Relaxed surfaces of Sc3ZrO (Cm)

Miller indices refer to the conventional cell with roughly a = 10.3 Å, b = 6.5 Å, c = 5.7 Å, beta = 90.1°. A slab's termination, or an adsorbate's site, needn't be the most stable one. Unless it was free, the lattice is the bulk crystal's, which may come from another functional.

A (100) slab (8 O, 24 Sc and 8 Zr atoms), relaxed in r2SCAN with the first 20 atoms held:
40
Lattice="5.7583 0 0 0.0128 12.8606 0 0 0 24.0462" pbc="T T F"
O 1.79 3.225 10.009
O 1.797 9.655 10.009
Zr 5.433 0.016 11.32
Zr 5.439 6.446 11.32
Sc 2.638 1.629 11.358
Sc 0.005 3.224 11.362
Sc 2.65 4.823 11.356
Sc 2.644 8.06 11.358
Sc 0.012 9.655 11.362
Sc 2.657 11.253 11.356
O 1.779 3.223 12.685
O 1.786 9.654 12.685
Zr 3.748 3.213 13.845
Zr 3.754 9.643 13.845
Sc 0.961 1.621 13.94
Sc 0.956 4.819 13.936
Sc 0.967 8.051 13.94
Sc 0.962 11.249 13.936
Sc 3.705 0.008 14.073
Sc 3.711 6.438 14.073
O 1.825 0.007 7.84
O 1.832 6.437 7.84
Zr 3.641 0.007 8.744
Sc 0.977 4.862 8.74
Zr 3.648 6.437 8.744
Sc 0.984 11.292 8.74
Sc 0.977 1.591 8.755
Sc 0.983 8.021 8.755
Sc 3.682 3.216 8.966
Sc 3.689 9.646 8.966
O 1.777 0.009 15.264
O 1.784 6.44 15.264
Zr 5.448 3.231 16.351
Zr 5.454 9.661 16.351
Sc 5.734 0.001 16.508
Sc 2.682 1.591 16.459
Sc 2.653 4.819 16.473
Sc 5.74 6.431 16.508
Sc 2.689 8.021 16.459
Sc 2.659 11.25 16.473

A (100) slab (16 O, 48 Sc and 16 Zr atoms), relaxed in r2SCAN with the first 36 atoms held:
80
Lattice="11.5167 0 0 0.0128 12.8606 0 0 0 25.3693" pbc="T T F"
Zr 5.433 0.016 11.32
Zr 11.191 0.016 11.32
Zr 5.439 6.446 11.32
Zr 11.198 6.446 11.32
Sc 2.638 1.629 11.358
Sc 8.396 1.629 11.358
Sc 0.005 3.224 11.362
Sc 5.764 3.224 11.362
Sc 2.65 4.823 11.356
Sc 8.409 4.823 11.356
Sc 2.644 8.06 11.358
Sc 8.402 8.06 11.358
Sc 0.012 9.655 11.362
Sc 5.77 9.655 11.362
Sc 2.657 11.253 11.356
Sc 8.415 11.253 11.356
O 1.779 3.223 12.685
O 7.538 3.223 12.685
O 1.786 9.654 12.685
O 7.544 9.654 12.685
Zr 3.748 3.213 13.845
Zr 9.506 3.213 13.845
Zr 3.754 9.643 13.845
Zr 9.512 9.643 13.845
Sc 0.961 1.621 13.94
Sc 6.719 1.621 13.94
Sc 0.956 4.819 13.936
Sc 6.714 4.819 13.936
Sc 0.967 8.051 13.94
Sc 6.725 8.051 13.94
Sc 0.962 11.249 13.936
Sc 6.721 11.249 13.936
Sc 3.705 0.008 14.073
Sc 9.463 0.008 14.073
Sc 3.711 6.438 14.073
Sc 9.47 6.438 14.073
O 1.815 0.022 7.829
O 1.822 6.452 7.829
Zr 3.674 0.036 8.665
Sc 0.979 4.866 8.715
Zr 3.681 6.466 8.665
Sc 0.985 11.297 8.715
Sc 0.961 1.594 8.752
Sc 9.393 3.223 8.827
Sc 6.666 4.824 8.845
Sc 0.967 8.025 8.752
Sc 9.399 9.654 8.827
Sc 6.673 11.255 8.845
Sc 6.628 1.624 8.856
Zr 9.53 6.393 8.912
Sc 6.634 8.054 8.856
Zr 9.536 12.823 8.912
Sc 3.695 3.24 8.964
Sc 3.702 9.671 8.964
O 1.78 3.236 9.99
O 7.58 3.21 9.991
O 7.586 9.641 9.991
O 1.786 9.666 9.99
O 7.522 0.015 15.117
O 7.529 6.445 15.117
O 1.792 0.005 15.262
O 1.799 6.435 15.262
Zr 5.395 3.235 16.316
Zr 5.401 9.665 16.316
Zr 11.189 3.219 16.356
Zr 11.195 9.65 16.356
Sc 2.673 1.59 16.464
Sc 2.642 4.812 16.478
Sc 11.498 6.418 16.475
Sc 2.679 8.02 16.464
Sc 2.648 11.242 16.478
Sc 11.505 12.849 16.475
Sc 8.39 1.5 16.625
Sc 8.362 4.888 16.605
Sc 5.808 6.427 16.641
Sc 8.397 7.93 16.625
Sc 8.368 11.318 16.605
Sc 5.814 12.857 16.641
O 7.546 6.417 17.662
O 7.552 12.847 17.662

A (001) slab (8 O, 24 Sc and 8 Zr atoms), relaxed in r2SCAN with the first 16 atoms held:
40
Lattice="6.1059 0 0 0.687 10.9203 0 0 0 24.8248" pbc="T T F"
Sc 0.844 1.344 10.461
Sc 2.552 4.093 10.471
Sc 4.241 6.805 10.461
Sc 5.949 9.554 10.471
Sc 4.007 1.286 11.526
Sc 1.298 6.746 11.526
Zr 5.517 4.144 11.567
Zr 2.808 9.604 11.567
Zr 1.666 2.73 13.258
Zr 5.063 8.19 13.258
Sc 3.403 5.443 13.586
Sc 0.694 10.903 13.586
Sc 4.748 2.728 14.531
Sc 6.44 5.441 14.539
Sc 2.038 8.188 14.531
Sc 3.731 10.901 14.539
Zr 1.687 2.729 7.702
Zr 5.084 8.189 7.702
Sc 3.39 5.456 7.838
Sc 6.787 10.916 7.838
Sc 6.444 5.454 8.846
Sc 3.735 10.915 8.846
Sc 4.745 2.725 8.855
Sc 2.036 8.185 8.855
O 4.527 4.747 9.55
O 1.818 10.207 9.55
O 4.96 0.705 9.586
O 2.251 6.165 9.586
O 4.968 0.693 15.37
O 4.528 4.745 15.361
O 2.258 6.153 15.37
O 1.819 10.206 15.361
Sc 0.838 1.352 16.187
Sc 2.531 4.074 16.176
Sc 4.235 6.812 16.187
Sc 5.927 9.535 16.176
Sc 4.042 1.264 17.217
Zr 5.485 4.154 17.231
Sc 1.333 6.724 17.217
Zr 2.775 9.614 17.231

A (110) slab (8 O, 24 Sc and 8 Zr atoms, net moment 4.7 μB), relaxed in r2SCAN with the first 14 atoms held:
40
Lattice="6.1059 0 0 -0.0074 11.5167 0 0 0 25.9774" pbc="T T F"
Sc 0.687 0.008 11.661
Sc 3.72 4.813 11.66
Sc 0.683 5.766 11.661
Sc 3.716 10.571 11.66
O 5.641 3.98 12.375
O 5.637 9.739 12.375
Sc 4.687 2.069 12.96
Sc 1.524 3.135 13.017
Sc 4.683 7.828 12.96
Sc 1.52 8.893 13.017
Zr 2.346 0.34 14.407
Sc 5.424 4.825 14.408
Zr 2.342 6.098 14.407
Sc 5.42 10.583 14.408
Sc 1.328 7.644 7.696
Sc 4.332 8.903 7.793
Sc 2.068 4.797 9.01
Zr 5.073 6.155 9.024
Sc 1.974 10.638 8.991
Zr 4.958 0.248 9.051
Sc 5.899 3.139 10.333
Zr 2.845 7.826 10.302
Sc 5.956 8.888 10.321
Zr 2.839 1.979 10.427
O 1.808 3.974 10.928
O 1.812 9.743 10.966
Sc 3.197 3.091 15.707
Zr 0.123 7.797 15.744
Zr 0.157 2.029 15.82
Sc 3.243 8.855 16.07
O 5.178 3.988 16.404
O 5.202 9.765 16.419
Sc 4.04 0.037 17.14
Sc 1.024 4.813 17.064
Sc 4.052 5.705 17.054
Sc 0.915 10.609 17.097
O 2.729 10.121 17.609
O 2.933 4.021 17.888
Sc 1.903 2.263 18.326
Sc 4.862 3.049 18.312

A (20-1) slab (12 O, 36 Sc and 12 Zr atoms), relaxed in r2SCAN with the first 20 atoms held:
60
Lattice="8.3902 0 0 -3.438 11.8689 0 0 0 25.4437" pbc="T T F"
Sc 2.002 0.925 11.361
Sc 3.24 3.869 11.356
Sc 4.479 6.859 11.361
Sc -2.674 9.804 11.356
O 4.036 1.811 11.765
O -1.879 7.745 11.765
Sc -1.154 5.715 12.142
Sc 1.322 11.65 12.142
Sc 5.989 2.733 12.151
Sc 0.074 8.667 12.151
Zr 7.834 0.231 13.201
Zr 1.92 6.165 13.201
Sc 0.485 3.287 13.451
Sc 2.961 9.221 13.451
O 6.815 4.144 13.641
O 0.901 10.079 13.641
Zr 3.407 2.082 13.946
Zr 5.883 8.017 13.946
Sc 4.809 4.97 14.088
Sc -1.105 10.905 14.088
Sc 7.118 2.203 7.731
Sc 0.021 5.301 7.728
Sc 1.204 8.138 7.731
Sc 2.497 11.235 7.728
O 7.994 0.169 7.771
O 2.079 6.103 7.771
Sc 1.515 1.069 8.341
Sc 2.776 4.104 8.334
Sc 3.991 7.004 8.341
Sc 5.252 10.038 8.334
Zr 5.854 4.538 9.485
Zr -0.06 10.472 9.485
Sc 4.481 1.622 9.621
Sc -1.433 7.557 9.621
O 2.404 2.488 9.689
O 4.88 8.422 9.689
Zr 7.385 0.425 10.13
Sc 0.344 3.345 10.13
Zr 1.471 6.36 10.13
Sc 2.82 9.28 10.13
Sc 6.441 2.544 15.191
Sc -0.722 5.529 15.188
Sc 0.527 8.478 15.191
Sc 1.754 11.464 15.188
O 0.084 3.46 15.622
O 2.56 9.394 15.622
Sc 0.834 1.444 15.996
Sc 2.04 4.356 15.983
Sc 3.31 7.378 15.996
Sc 4.516 10.29 15.983
Zr 4.023 1.826 16.948
Zr -1.892 7.761 16.948
O 2.901 5.772 17.31
O -3.013 11.706 17.31
Sc 4.834 4.966 17.358
Sc -1.08 10.901 17.358
Zr -0.695 3.759 17.664
Zr 1.781 9.693 17.664
Sc 7.027 0.598 17.968
Sc 1.113 6.532 17.968

A (201) slab (12 O, 36 Sc and 12 Zr atoms), relaxed in r2SCAN with the first 20 atoms held:
60
Lattice="8.3955 0 0 -3.464 11.8775 0 0 0 25.4428" pbc="T T F"
Sc 7.622 2.059 11.358
Sc 0.445 5.011 11.35
Sc 1.692 7.997 11.358
Sc 2.911 10.949 11.35
O 6.814 4.126 11.786
O 0.884 10.065 11.786
Sc 3.61 0.239 12.157
Sc 4.845 3.188 12.159
Sc 6.076 6.178 12.157
Sc -1.085 9.127 12.159
Zr 2.961 5.71 13.248
Zr -2.969 11.649 13.248
Sc 1.981 2.643 13.437
Sc 4.446 8.582 13.437
O 4.016 1.797 13.639
O -1.914 7.736 13.639
Sc -0.966 3.859 13.897
Sc 1.5 9.798 13.897
Zr 6.087 0.946 14.092
Zr 0.158 6.885 14.092
Sc 2.448 0.645 7.743
Sc 3.721 3.723 7.74
Sc 4.913 6.584 7.743
Sc -2.209 9.662 7.74
O 2.868 5.764 7.8
O -3.062 11.702 7.8
Sc -0.312 1.836 8.341
Sc 0.939 4.865 8.347
Sc 2.153 7.775 8.341
Sc 3.405 10.804 8.347
Zr 5.017 1.392 9.518
Zr -0.913 7.331 9.518
Sc 6.383 4.3 9.619
Sc 0.453 10.239 9.619
O 0.059 3.449 9.703
O 2.524 9.387 9.703
Zr 2.168 2.573 10.109
Sc 3.46 5.512 10.108
Zr 4.634 8.511 10.109
Sc -2.47 11.45 10.108
Sc 3.147 0.401 15.21
Sc 4.377 3.414 15.207
Sc 5.613 6.34 15.21
Sc -1.553 9.353 15.207
O 2.369 2.475 15.637
O 4.835 8.413 15.637
Sc 0.377 1.577 15.974
Sc 1.602 4.526 15.956
Sc 2.843 7.515 15.974
Sc 4.068 10.465 15.956
Zr 6.842 4.1 16.916
Zr 0.913 10.039 16.916
O 7.986 0.139 17.337
Sc 6.081 0.941 17.343
O 2.057 6.078 17.337
Sc 0.151 6.88 17.343
Sc 2.998 2.206 17.642
Sc 5.463 8.145 17.642
Zr 3.974 5.297 17.775
Zr -1.955 11.236 17.775

A (11-1) slab (12 O, 36 Sc and 12 Zr atoms, net moment 2.9 μB), relaxed in r2SCAN with the first 22 atoms held:
60
Lattice="8.3902 0 0 -3.9295 11.5402 0 0 0 26.8964" pbc="T T F"
Sc 7.189 0.477 11.465
Sc 5.224 6.247 11.465
Zr 5.391 3.187 12.198
Zr 3.427 8.957 12.198
Sc 2.47 4.414 12.635
Sc 0.505 10.184 12.635
Sc 2.795 1.325 13.284
O 0.409 4.925 13.35
Sc 0.831 7.095 13.284
O -1.556 10.695 13.35
Sc 0.038 2.698 13.467
Sc -1.927 8.468 13.467
Sc -1.597 5.241 14.234
Sc -3.561 11.011 14.234
Zr 5.869 0.952 14.372
O 2.071 3.087 14.36
Zr 3.904 6.722 14.372
O 0.106 8.857 14.36
Sc 4.024 3.515 15.263
Sc 2.059 9.285 15.263
Sc 1.275 4.892 15.431
Sc -0.69 10.662 15.431
Sc 0.766 7.493 7.719
Zr 0.926 4.284 8.483
Zr -1.006 9.942 8.487
Sc -1.893 5.781 8.748
Sc 0.027 0.049 8.763
O 6.36 0.519 9.347
Sc 4.755 8.411 9.346
Sc 6.775 2.661 9.395
O 4.47 6.277 9.357
Sc 4.02 4.109 9.532
Sc 1.954 9.862 9.572
Sc 4.342 0.86 10.075
Sc 2.439 6.581 10.184
O 4.046 10.192 10.343
O 6.041 4.432 10.4
Zr 1.431 2.262 10.469
Zr -0.43 7.963 10.478
Sc -0.416 4.854 11.31
Sc -2.373 10.605 11.274
Zr 1.489 1.807 16.184
Zr -0.512 7.577 16.165
Sc 4.97 8.827 16.515
Sc 6.836 3.148 16.648
Sc 3.376 11.486 17.134
Sc 5.249 5.761 17.26
O 2.898 9.343 17.32
O 4.749 3.639 17.364
Sc 2.512 7.126 17.392
Sc 4.579 1.405 17.491
O 6.615 1.679 18.135
Sc 2.749 3.788 18.091
Sc 0.86 9.607 18.138
Zr 0.001 5.423 18.193
Zr -2.069 11.102 18.281
O 4.564 7.495 18.378
Sc -1.857 7.962 19.009
Sc -0.057 2.002 19.089
Sc 3.843 9.36 19.23

A (111) slab (12 O, 36 Sc and 12 Zr atoms), relaxed in r2SCAN with the first 20 atoms held:
60
Lattice="6.1059 0 0 0.6796 15.8833 0 0 0 26.4033" pbc="T T F"
Sc 0.687 7.515 11.459
Sc 4.079 15.456 11.459
Sc 3.723 6.822 12.114
Sc 1.01 14.763 12.114
O 1.812 5.747 12.171
O 5.204 13.689 12.171
Sc 5.945 4.662 12.294
Sc 3.232 12.604 12.294
Zr 2.804 3.903 13.086
Zr 6.197 11.844 13.086
Zr 5.059 1.702 13.225
O 5.645 6.709 13.206
Zr 2.346 9.643 13.225
O 2.932 14.651 13.206
Sc 2.034 0.778 14.101
Sc 5.427 8.72 14.101
Sc 1.528 6.536 14.253
Sc 4.92 14.478 14.253
Sc 4.69 5.723 14.944
Sc 1.977 13.665 14.944
Sc 3.366 3.749 7.633
Sc 0.652 11.691 7.633
O 4.453 1.954 8.137
O 1.74 9.896 8.137
Sc 0.243 2.922 8.23
Sc 3.636 10.864 8.23
Sc 2.525 0.897 8.394
Sc 5.917 8.839 8.394
Zr 5.535 0.093 9.088
Zr 2.822 8.035 9.088
O 2.203 2.952 9.209
O 5.596 10.893 9.209
Zr 5.052 5.793 9.323
Zr 2.339 13.735 9.323
Sc 2.024 4.969 10.168
Sc 5.416 12.911 10.168
Sc 4.207 2.747 10.348
Sc 1.494 10.689 10.348
Sc 1.253 1.954 10.974
Sc 4.646 9.896 10.974
Sc 0.709 3.355 15.435
Sc 4.102 11.297 15.435
Sc 5.942 0.449 16.127
O 1.819 1.571 16.146
Sc 3.77 2.618 16.07
Sc 3.229 8.39 16.127
O 5.212 9.513 16.146
Sc 1.057 10.56 16.07
Zr 6.203 7.634 16.988
Zr 3.49 15.575 16.988
O 5.665 2.466 17.214
Zr 2.397 5.499 17.175
O 2.952 10.407 17.214
Zr 5.79 13.441 17.175
Sc 5.465 4.458 18.023
Sc 2.752 12.4 18.023
Sc 1.612 2.361 18.145
Sc 5.005 10.302 18.145
Sc 4.776 1.237 18.716
Sc 2.063 9.179 18.716

A (42-1) slab (24 O, 72 Sc and 24 Zr atoms), relaxed in r2SCAN with the first 40 atoms held:
120
Lattice="12.3723 0 0 3.9718 16.2789 0 0 0 25.2762" pbc="T T F"
Zr 9.59 1.751 11.313
Zr 11.576 9.891 11.313
Sc 6.917 3.809 11.408
Sc 14.077 7.879 11.404
Sc 8.903 11.948 11.408
Sc 16.063 16.019 11.404
Sc 4.313 5.665 11.461
Sc 6.298 13.804 11.461
O 4.741 3.501 11.655
O 8.299 5.478 11.709
O 6.727 11.64 11.655
O 10.285 13.617 11.709
Zr 12.352 5.135 11.915
Zr 14.337 13.275 11.915
Sc 2.53 3.159 11.98
Sc 9.696 7.216 11.966
Sc 4.516 11.299 11.98
Sc 11.682 15.356 11.966
Sc 5.008 1.313 12.057
Sc 6.993 9.453 12.057
Zr 6.902 6.474 13.219
Zr 8.888 14.613 13.219
Sc 2.244 0.391 13.315
Sc 9.403 4.462 13.31
Sc 4.229 8.531 13.315
Sc 11.389 12.601 13.31
Sc 12.011 2.248 13.367
Sc 13.997 10.387 13.367
O 0.067 0.083 13.561
O 3.626 2.061 13.616
O 2.053 8.223 13.561
O 5.612 10.2 13.616
Zr 7.678 1.718 13.821
Zr 9.664 9.857 13.821
Sc 5.023 3.799 13.872
Sc 12.215 7.882 13.887
Sc 7.009 11.938 13.872
Sc 14.201 16.021 13.887
Sc 2.32 6.036 13.963
Sc 4.306 14.175 13.963
O 12.089 2.238 7.743
Sc 1.943 2.673 7.669
Sc 9.013 6.52 7.72
O 14.075 10.378 7.743
Sc 3.928 10.813 7.669
Sc 10.999 14.66 7.72
Zr 4.437 0.368 7.755
Sc 11.746 4.346 7.785
Zr 6.423 8.508 7.755
Sc 13.732 12.485 7.785
O 3.284 4.22 8.078
Sc 4.626 5.822 8.082
O 5.27 12.359 8.078
Sc 6.612 13.962 8.082
Sc 9.919 1.898 8.242
Sc 11.905 10.038 8.242
Sc 0.03 0.12 8.251
Zr 7.33 3.849 8.281
Sc 2.016 8.259 8.251
Zr 9.316 11.988 8.281
Sc 7.037 0.948 9.538
Sc 4.397 3.142 9.51
Zr 1.862 5.113 9.511
Sc 9.023 9.088 9.538
Sc 6.383 11.282 9.51
Zr 3.848 13.253 9.511
Sc 11.583 7.223 9.56
Sc 13.569 15.362 9.56
O 11.017 0.762 9.746
O 9.406 6.939 9.735
O 13.003 8.901 9.746
O 11.392 15.079 9.735
Zr 2.626 0.435 9.954
Zr 4.612 8.574 9.954
Sc 12.446 2.523 10.079
Sc 9.68 4.719 10.142
Sc 7.159 6.54 10.074
Sc 14.432 10.663 10.079
Sc 11.666 12.858 10.142
Sc 9.145 14.679 10.074
Sc 4.742 1.035 15.184
Zr 2.233 3.011 15.181
Sc 11.926 5.116 15.231
Sc 6.728 9.174 15.184
Zr 4.219 11.15 15.181
Sc 13.912 13.255 15.231
Sc 9.362 6.96 15.293
Sc 11.348 15.1 15.293
O 9.775 4.786 15.437
O 11.761 12.925 15.437
O 13.316 6.797 15.571
O 15.302 14.936 15.571
Sc 0.318 0.442 15.73
Sc 7.516 4.501 15.744
Zr 5.005 6.483 15.689
Sc 2.304 8.581 15.73
Sc 9.502 12.641 15.744
Zr 6.991 14.622 15.689
Sc 10.001 2.567 15.846
Sc 11.987 10.707 15.846
Zr 11.861 7.747 16.943
Zr 13.847 15.886 16.943
Sc 7.286 1.798 17.13
Sc 4.575 3.483 17.15
Sc 2.094 5.789 17.07
Sc 9.272 9.938 17.13
Sc 6.561 11.623 17.15
Sc 4.08 13.929 17.07
O 8.589 3.372 17.285
O 10.575 11.511 17.285
Sc 2.839 0.953 17.493
O 5.094 1.397 17.521
Zr 12.747 3.08 17.459
Sc 4.824 9.092 17.493
O 7.08 9.537 17.521
Zr 14.733 11.22 17.459
Sc 9.912 4.956 17.566
Sc 7.374 7.416 17.597
Sc 11.898 13.096 17.566
Sc 9.36 15.556 17.597

A (010) slab (16 O, 48 Sc and 16 Zr atoms), relaxed in r2SCAN with the first 40 atoms held:
80
Lattice="5.7583 0 0 0.0283 20.7387 0 0 0 26.2685" pbc="T T F"
Sc 3.709 2.717 10.718
O 1.798 3.837 10.724
Sc 0.013 5.19 10.722
O 1.787 6.513 10.72
Zr 3.756 7.674 10.728
Zr 5.451 10.333 10.715
Sc 3.723 13.086 10.718
O 1.812 14.206 10.724
Sc 0.027 15.559 10.722
O 1.801 16.882 10.72
Zr 3.77 18.043 10.728
Zr 5.465 20.703 10.715
Sc 2.648 0.003 12.338
Sc 0.953 2.582 12.338
Sc 2.645 5.189 12.317
Sc 0.969 7.772 12.32
Sc 2.662 10.372 12.338
Sc 0.968 12.952 12.338
Sc 2.659 15.558 12.317
Sc 0.983 18.141 12.32
Sc 0.003 0.011 13.937
O 1.777 1.334 13.935
Zr 3.745 2.495 13.944
Zr 5.441 5.155 13.93
Sc 3.713 7.907 13.933
O 1.802 9.028 13.939
Sc 0.017 10.381 13.937
O 1.791 11.704 13.935
Zr 3.759 12.864 13.944
Zr 5.455 15.524 13.93
Sc 3.727 18.277 13.933
O 1.816 19.397 13.939
Sc 2.635 0.011 15.532
Sc 0.958 2.593 15.535
Sc 2.649 10.38 15.532
Sc 0.972 12.962 15.535
Sc 2.652 5.194 15.553
Sc 0.957 7.773 15.553
Sc 2.666 15.563 15.553
Sc 0.971 18.143 15.553
Sc 0.386 0.036 7.427
Sc 0.401 10.405 7.427
Sc 3.489 7.787 7.492
Sc 3.503 18.157 7.492
Zr 3.643 2.573 7.609
Zr 3.657 12.942 7.609
O 1.913 1.374 7.662
Zr 5.522 5.147 7.657
O 1.865 8.979 7.666
O 1.927 11.743 7.662
Zr 5.536 15.517 7.657
O 1.879 19.348 7.666
Sc 0.968 2.574 9.128
Sc 2.665 5.16 9.149
Sc 2.781 10.342 9.108
Sc 0.982 12.943 9.128
Sc 2.68 15.529 9.149
Sc 2.796 20.711 9.108
Sc 0.907 7.761 9.152
Sc 0.921 18.13 9.152
Zr 5.573 0.018 17.121
Sc 3.662 2.626 17.115
Sc 5.709 5.208 17.087
Zr 3.716 7.768 17.087
Zr 5.587 10.387 17.121
Sc 3.676 12.995 17.115
Sc 5.723 15.577 17.087
Zr 3.73 18.137 17.087
O 1.766 6.53 17.229
O 1.78 16.899 17.229
O 1.786 3.847 17.27
O 1.8 14.216 17.27
Sc 0.736 2.662 18.694
Sc 2.772 5.245 18.652
Sc 0.692 7.733 18.665
Sc 2.913 10.287 18.709
Sc 0.75 13.031 18.694
Sc 2.786 15.614 18.652
Sc 0.706 18.102 18.665
Sc 2.927 20.657 18.709

A (021) slab (16 O, 48 Sc and 16 Zr atoms, net moment 1.2 μB), relaxed in r2SCAN with the first 32 atoms held:
80
Lattice="8.3902 0 0 3.9693 16.3086 0 0 0 26.2241" pbc="T T F"
O 6.02 3.039 11.168
O 4.358 5.137 11.179
O 8.005 11.193 11.168
O 6.343 13.291 11.179
Zr 5.391 1.066 12.134
Sc 2.353 4.982 12.105
Zr 7.376 9.22 12.134
Sc 4.337 13.137 12.105
Sc 7.973 2.974 12.166
Sc 4.78 7.065 12.177
Sc 9.958 11.129 12.166
Sc 6.765 15.219 12.177
Zr 7.854 6.21 12.947
Zr 9.838 14.364 12.947
Sc 0.038 0.021 13.005
Sc 5.224 4.096 12.982
Sc 2.022 8.175 13.005
Sc 7.209 12.25 12.982
Sc 2.47 1.925 13.112
Sc 4.454 10.08 13.112
O 8.799 2.024 13.985
O 4.055 8.081 13.974
O 10.784 10.179 13.985
O 6.04 16.235 13.974
Sc 6.794 1.87 14.911
Zr 3.427 6.108 14.94
Sc 8.778 10.024 14.911
Zr 5.411 14.262 14.94
Sc 9.221 3.952 14.983
Sc 6.008 8.016 14.972
Sc 11.205 12.106 14.983
Sc 7.993 16.17 14.972
Sc 12.097 16.078 7.665
O 6.333 0.19 8.447
O 3.684 14.226 8.418
O 1.679 5.79 8.746
O 8.07 8.423 8.719
Sc 8.346 16.306 9.163
Zr 1.084 3.916 9.31
Sc 6.198 8.248 9.278
Zr 3.063 12.332 9.319
Sc 3.573 5.97 9.358
Sc 8.663 10.233 9.364
Sc 5.512 14.2 9.428
Sc 6.75 1.989 9.455
Sc 9.139 7.179 9.912
Zr 1.367 0.99 10.185
Sc 11.131 15.302 10.238
Zr 3.305 9.274 10.255
Sc 3.911 3.048 10.356
Sc 6.465 5.042 10.426
Sc 5.877 11.259 10.362
Sc 8.448 13.204 10.412
Sc 1.263 0.981 15.796
Sc 6.429 5.058 15.815
Sc 3.222 9.119 15.806
Zr 3.916 3.074 15.899
Sc 8.888 6.96 15.89
Zr 5.889 11.216 15.929
Sc 8.407 13.21 15.88
Sc 10.879 15.128 15.889
O 8.453 4.959 16.805
O 10.469 13.131 16.797
O 6.791 7.026 16.865
O 8.827 15.247 16.85
Sc 4.113 13.178 17.612
Sc 5.399 0.847 17.688
Zr 7.924 2.927 17.662
Sc 2.084 5.016 17.654
Sc 4.754 6.962 17.658
Sc 7.35 8.99 17.677
Zr 9.9 11.115 17.657
Sc 6.806 15.141 17.676
Sc 2.286 1.902 18.534
Zr 10.237 8.111 18.493
Sc 4.337 10.075 18.53
Zr 12.284 16.292 18.469
Sc 7.779 6.042 18.56
Sc 9.722 14.152 18.556
Sc 7.121 12.074 18.73
